Relaxed structures from a DFT study of these cases:
- a (110) superlattice of rock-salt MgO and CaO; 2 and 2 cation planes in turn, stress-free
- rock-salt CaO; stress-free

They can include metastable forms, forms that only their symmetry keeps from distorting, and reference structures, such as a clean host or a free molecule. Many lattices were held, and may come from another functional. Learned potentials proposed many of the starting structures, and made any amorphous part.

A crystal, started in the rock salt structure (CaMgO2), relaxed in PBEsol with the lattice free:
{"group": "Pmmn", "origin": 2, "cell": {"a": 3.144, "b": 4.58, "c": 6.371}, "sites": [["Ca", "2a", 0.25, 0.25, 0.6346], ["Mg", "2a", 0.25, 0.25, 0.117], ["O", "2b", 0.25, 0.75, 0.1033], ["O", "2b", 0.25, 0.75, 0.6455]]}

A crystal, started in the rock salt structure (CaMgO2), relaxed in r2SCAN+rVV10 with the lattice free:
{"group": "Pmmn", "origin": 2, "cell": {"a": 3.135, "b": 4.579, "c": 6.374}, "sites": [["Ca", "2a", 0.25, 0.25, 0.6346], ["Mg", "2a", 0.25, 0.25, 0.1162], ["O", "2b", 0.25, 0.75, 0.1021], ["O", "2b", 0.25, 0.75, 0.6474]]}

A crystal, started in the rock salt structure (CaMgO2), relaxed in LDA with the lattice free:
{"group": "Pmmn", "origin": 2, "cell": {"a": 3.107, "b": 4.527, "c": 6.297}, "sites": [["Ca", "2a", 0.25, 0.25, 0.6344], ["Mg", "2a", 0.25, 0.25, 0.1172], ["O", "2b", 0.25, 0.75, 0.1032], ["O", "2b", 0.25, 0.75, 0.6459]]}
